Relaxed point defects in Hf5Al3N (P63/mcm)

Each is one defect in a periodic cell, named by the atoms that it adds and removes. Nearby atoms may have rearranged, and its site needn't be the most stable one. Unless it was free, the lattice is the bulk crystal's, which may come from another functional.

One interstitial He atom (Al18HeHf30N6), relaxed in r2SCAN with the lattice free:
55
Lattice="8.0554 -0.0018 5.6758 -4.0275 6.9754 5.6734 -4.0261 -6.9765 5.6758" pbc="T T T"
Hf -0.896 -1.591 1.371
Hf -0.875 1.563 1.446
N 0.052 0.017 2.811
Hf 0.927 -1.559 4.178
Al -1.622 -2.837 4.25
Hf -1.815 0 4.252
Hf 0.872 1.585 4.37
Al -1.63 2.824 4.416
Al 3.365 -0.075 4.469
N -0.004 0.008 5.668
Al -2.397 -4.046 6.837
Al 1.665 -2.809 6.928
Al -2.385 4.132 6.88
Hf -2.208 6.919 6.926
Al 4.799 -0.007 7.046
Hf -0.881 -1.557 7.057
Hf 1.82 0.017 7.077
Hf -0.899 1.585 7.135
Al -3.246 0.009 7.207
Al 1.636 2.849 7.208
He -1.819 -5.72 8.489
Hf 0.161 -4.575 8.488
Hf -4.085 -2.472 8.464
Hf 3.967 -2.373 8.488
N 0.015 0.002 8.492
Hf -3.889 2.436 8.499
Hf 4.205 2.365 8.474
Hf -0.146 4.657 8.509
Al -1.614 -2.817 9.798
Al -4.758 -0.028 9.769
Al 3.26 0.027 9.755
Al 2.424 4.139 9.761
Hf 0.929 -1.573 9.872
Hf -1.8 -0.001 9.921
Hf 0.921 1.576 9.941
Al 2.44 -4.152 10.047
Al -1.599 2.811 10.033
Hf -0.092 -4.611 11.326
Hf -3.909 -2.274 11.324
Hf 4.046 -2.131 11.303
N 0.017 -0.005 11.324
Hf -4.029 2.208 11.322
Hf 3.895 2.237 11.324
Hf 0.194 4.543 11.346
Al 1.648 -2.813 12.616
Hf -0.887 -1.581 12.726
Hf 1.839 -0.013 12.709
Al -3.233 -0.012 12.845
Hf -0.884 1.569 12.777
Al 1.667 2.787 12.898
N 0.023 -0.01 14.157
Hf 0.936 -1.594 15.514
Hf -1.776 -0.007 15.59
Hf 0.938 1.546 15.574
N 0.018 -0.03 16.98

One interstitial H atom (Al24HHf40N8), relaxed in r2SCAN with the lattice free:
73
Lattice="-8.0353 0.0053 5.6429 -16.0938 0.0042 -0.0333 0.0036 -13.9466 -0.0078" pbc="T T T"
N -16.086 -13.934 -0.021
N -8.039 -13.936 -0.005
Hf -12.112 -11.487 -0.013
Hf -4.105 -11.522 -0.011
Hf -16.016 -9.394 -0.029
Hf -7.991 -9.411 -0.001
N -12.076 -6.962 -0.015
N -4.031 -6.953 -0.004
Hf -16.094 -4.512 -0.017
Hf -8.028 -4.492 0
Hf -12.079 -2.438 -0.012
Hf -4.021 -2.44 0.002
Al -11.294 -13.934 1.222
Al -15.32 -6.956 1.236
Al -3.248 -13.937 1.255
Al -2.388 -9.823 1.344
Al -7.268 -6.955 1.263
Hf -14.274 -13.94 1.428
Hf -6.228 -13.931 1.442
Hf -16.991 -12.362 1.384
Hf -8.949 -12.362 1.399
Hf -12.974 -8.534 1.381
Hf -4.93 -8.535 1.384
Hf -10.258 -6.965 1.448
Hf -2.212 -6.954 1.438
Hf -12.977 -5.389 1.38
Hf -4.928 -5.386 1.4
Hf -16.998 -1.557 1.368
Hf -8.947 -1.557 1.392
Al -14.458 -11.117 1.523
Al -10.437 -9.789 1.457
Al -10.439 -4.139 1.484
Al -2.398 -4.139 1.513
Al -14.469 -2.818 1.5
Al -6.411 -2.799 1.504
Al -6.416 -11.114 1.55
H -17.917 -8.384 2.727
N -16.083 -13.934 2.807
N -8.036 -13.929 2.826
Hf -12.019 -11.76 2.812
Hf -20.051 -11.72 2.789
Hf -16.116 -9.151 2.806
Hf -8.066 -9.152 2.824
N -20.092 -6.971 2.795
N -12.06 -6.961 2.813
Hf -16.102 -4.8 2.819
Hf -8.034 -4.76 2.823
Hf -20.11 -2.175 2.804
Hf -12.053 -2.169 2.812
Al -21.721 -9.78 4.074
Al -13.676 -9.781 4.095
Al -21.729 -4.143 4.129
Al -13.682 -4.133 4.128
Al -17.71 -2.81 4.138
Hf -17.887 -13.93 4.174
Hf -9.84 -13.931 4.194
Hf -15.167 -12.366 4.248
Al -17.7 -11.111 4.191
Al -9.667 -11.105 4.216
Hf -21.919 -6.961 4.172
Hf -13.87 -6.957 4.191
Hf -19.196 -5.389 4.237
Hf -11.149 -5.385 4.246
Al -9.657 -2.806 4.155
Hf -15.177 -1.559 4.245
Hf -7.124 -12.362 4.27
Hf -19.2 -8.528 4.255
Hf -11.145 -8.526 4.254
Hf -7.123 -1.557 4.258
Al -20.87 -13.924 4.351
Al -8.8 -6.954 4.388
Al -12.835 -0.001 4.38
Al -16.822 -6.945 4.462

One interstitial Cu atom (Al24CuHf40N8), relaxed in r2SCAN with the lattice free:
73
Lattice="-8.0462 -0.015 -5.6826 16.0853 0.0223 0.0099 -0.0194 -14.0257 -0.0095" pbc="T T T"
Hf 3.937 -11.599 -5.665
Hf -7.917 -9.497 -5.666
N 4.044 -7.008 -5.679
Hf 0.011 -4.505 -5.671
N 0.03 -0.029 -5.662
Hf -4.454 -11.598 -5.596
Al 8.838 -6.886 -4.626
Al -3.26 -14.004 -4.478
Hf 7.089 -12.601 -4.484
Al 0.786 -7.012 -4.381
Al 4.77 -0.023 -4.381
Al 5.675 -9.804 -4.31
Hf -4.95 -8.57 -4.278
Hf 3.148 -8.59 -4.284
Hf 5.847 -6.968 -4.251
Hf -4.888 -5.432 -4.277
Hf 3.126 -5.427 -4.269
Hf -0.899 -1.585 -4.311
Hf 7.144 -1.63 -4.299
Al -2.437 -9.89 -4.239
Hf -2.195 -7.035 -4.208
Al 1.65 -2.827 -4.213
Al 9.71 -2.848 -4.219
Hf 1.839 -0.016 -4.219
Hf 9.869 0.005 -4.205
Hf -0.868 -12.473 -4.126
Al 1.655 -11.184 -4.088
Al -2.37 -4.183 -4.127
Al 5.653 -4.166 -4.118
Al 9.517 -11.129 -3.86
Hf 8.135 -8.749 -2.853
Hf -4.033 -2.169 -2.855
Hf -3.982 -11.87 -2.827
Hf 4.216 -11.745 -2.779
Hf -0.072 -9.237 -2.847
N -3.991 -7.017 -2.843
N 4.065 -6.996 -2.839
Hf 0.079 -4.789 -2.844
Hf 8.097 -4.848 -2.848
Hf 3.994 -2.235 -2.831
N 0.035 -0.037 -2.828
N 8.059 -0.034 -2.845
Cu 7.098 -10.926 -2.675
Al 2.398 -9.819 -1.633
Al -1.62 -2.84 -1.587
Al 6.45 -2.846 -1.568
Al 10.479 -9.825 -1.544
Hf 2.256 -7.006 -1.492
Al 10.471 -4.15 -1.507
Hf -1.817 -0.03 -1.493
Hf 6.269 -0.001 -1.494
Hf 0.912 -12.459 -1.402
Al -1.628 -11.193 -1.413
Hf 4.977 -8.594 -1.43
Hf 13.011 -8.575 -1.402
Hf 10.304 -6.973 -1.426
Hf 4.946 -5.425 -1.388
Hf 13.003 -5.417 -1.389
Al 2.425 -4.171 -1.425
Hf 0.935 -1.602 -1.428
Hf 8.981 -1.587 -1.419
Hf 8.905 -12.463 -1.296
Al -0.727 -7.006 -1.296
Al 3.291 -0.004 -1.297
Al 11.302 -0.003 -1.223
Al 7.298 -6.915 -1.103
Al 6.147 -11.279 -0.709
Hf 8.138 -9.441 -0.027
N 4.043 -7.019 -0.01
Hf 16.02 -4.465 -0.011
Hf 4.129 -2.451 0
Hf 12.12 -2.464 -0.001
N 0.043 -0.08 -0.036

One interstitial C atom (Al24CHf40N8), relaxed in r2SCAN with the lattice free:
73
Lattice="-8.0555 -0.0077 -5.6573 16.1152 0.0261 -0.0062 -0.0226 -13.9384 0.0133" pbc="T T T"
Hf -4.013 -2.194 -5.656
N -0.046 -13.902 -5.625
Hf 3.885 -11.743 -5.63
Hf -7.931 -9.155 -5.631
N 8.054 0.006 -5.646
Al -2.439 -9.774 -4.61
Al 5.656 -9.798 -4.424
Al 9.677 -2.808 -4.368
Hf 1.758 -13.914 -4.259
Hf -4.985 -8.534 -4.272
Hf 3.126 -8.538 -4.281
Hf 5.844 -6.968 -4.311
Hf -2.206 -6.936 -4.304
Al -2.404 -4.135 -4.276
Al 5.65 -4.15 -4.31
Al 1.614 -2.797 -4.348
Hf 9.863 0.005 -4.28
Hf 7.128 -12.377 -4.17
Al 1.602 -11.093 -4.19
Al 9.663 -11.106 -4.189
Hf -4.939 -5.403 -4.222
Hf 3.118 -5.391 -4.221
Hf 7.136 -1.572 -4.23
Hf -0.918 -1.541 -4.226
Hf -0.981 -12.288 -4.12
Al 0.771 -6.958 -4.101
Al 8.819 -6.927 -4.074
Al -3.276 -0.008 -4.11
Al 4.791 -0.003 -4.103
N -4.008 -7.011 -2.853
N 4.028 -6.954 -2.852
N -0.059 -13.896 -2.79
Hf -3.93 -11.525 -2.819
Hf 4.099 -11.505 -2.821
C -2.033 -10.453 -2.822
Hf -0.136 -9.382 -2.825
Hf 7.949 -9.376 -2.829
Hf 0.041 -4.538 -2.831
Hf 8.068 -4.493 -2.83
Hf 4.003 -2.449 -2.833
Hf 12.03 -2.404 -2.832
N 8.043 0.012 -2.811
Al 7.28 -6.939 -1.56
Al 3.252 -0.015 -1.589
Al 11.3 0.016 -1.563
Al 2.385 -9.775 -1.461
Al 10.446 -9.787 -1.46
Hf 13.03 -8.593 -1.529
Hf 4.92 -8.504 -1.479
Al -0.768 -6.96 -1.547
Hf 0.918 -12.373 -1.371
Hf 8.922 -12.343 -1.368
Hf 10.29 -6.966 -1.391
Hf 2.208 -6.947 -1.383
Hf 4.935 -5.37 -1.433
Hf 12.989 -5.401 -1.437
Al -1.641 -2.833 -1.381
Al 6.421 -2.792 -1.353
Hf 0.895 -1.565 -1.435
Hf 8.953 -1.552 -1.442
Hf -1.838 -0.033 -1.353
Hf 6.204 -13.912 -1.338
Al 2.394 -4.134 -1.295
Al 10.457 -4.145 -1.315
Al 6.393 -11.083 -1.225
Al 14.488 -11.107 -1.04
Hf 3.864 -11.752 -0.012
Hf 8.164 -9.138 -0.02
N 12.094 -6.979 -0.025
N 4.017 -6.948 -0.017
Hf 8.023 -4.754 -0.002
Hf 16.084 -4.749 -0.007
Hf 12.104 -2.18 -0.003

One interstitial O atom (Al24Hf40N8O), relaxed in r2SCAN with the lattice free:
73
Lattice="-8.029 -0.0149 -5.6636 16.079 -0.0058 -0.0299 0.005 -13.9288 -0.0439" pbc="T T T"
N 0.02 -13.933 -5.718
Hf 3.917 -11.697 -5.701
Hf -7.874 -9.259 -5.674
Hf 0.208 -9.205 -5.679
N -4.012 -6.981 -5.682
N 4.029 -6.988 -5.707
Hf 7.975 -4.777 -5.69
Al 5.657 -9.778 -4.696
Al 9.69 -2.851 -4.463
Hf 7.162 -12.418 -4.445
Al 1.631 -2.855 -4.42
Al 9.696 -11.121 -4.251
Al -2.396 -9.782 -4.323
Hf 3.13 -8.554 -4.305
Hf -4.914 -8.549 -4.31
Hf -2.188 -6.969 -4.285
Hf 5.846 -6.992 -4.305
Hf -0.887 -1.593 -4.274
Hf 7.143 -1.596 -4.279
Hf 1.823 -0.035 -4.305
Hf 9.879 -0.019 -4.281
Hf -0.86 -12.375 -4.196
Al 0.795 -6.959 -4.186
Hf -4.93 -5.428 -4.22
Hf 3.137 -5.41 -4.232
Al -2.391 -4.161 -4.202
Al 5.67 -4.18 -4.226
Al -3.222 -0.025 -4.17
Al 4.769 -0.049 -4.216
Al 1.718 -11.124 -4.101
Al 8.781 -7.04 -4.104
Hf -3.952 -11.615 -2.873
Hf -0.076 -9.323 -2.861
N 4.039 -6.988 -2.867
N 12.066 -6.979 -2.881
Hf 8.164 -4.55 -2.868
Hf 3.942 -2.436 -2.859
Hf 11.964 -2.395 -2.871
N 8.093 -0.085 -2.874
Hf 4.452 -11.467 -2.843
Hf 7.72 -9.568 -2.838
Hf 0.108 -4.607 -2.839
N 0.023 -0.04 -2.838
O 6.814 -11.784 -2.466
Al 3.319 -13.91 -1.665
Al 2.419 -9.815 -1.586
Al 10.397 -9.82 -1.622
Al 7.299 -6.989 -1.591
Hf 6.261 -13.876 -1.456
Hf 0.927 -12.38 -1.459
Hf 8.908 -12.359 -1.469
Hf 12.948 -8.551 -1.542
Hf 4.925 -8.519 -1.454
Al -0.768 -6.986 -1.494
Al -1.613 -2.842 -1.48
Al 6.424 -2.808 -1.498
Hf 0.941 -1.585 -1.461
Hf 8.962 -1.602 -1.47
Al 11.282 -0.023 -1.496
Al -1.628 -11.123 -1.357
Hf 2.204 -6.98 -1.427
Hf 10.252 -6.979 -1.416
Hf 4.94 -5.398 -1.424
Hf 12.972 -5.415 -1.439
Hf -1.803 -0.028 -1.44
Al 2.406 -4.159 -1.27
Al 10.442 -4.169 -1.292
Al 6.369 -10.997 -0.835
Hf 3.861 -11.71 -0.049
Hf 7.936 -4.729 -0.04
Hf 12.144 -2.293 -0.035
Hf 4.114 -2.228 -0.027
N 0.032 -0.04 -0.032
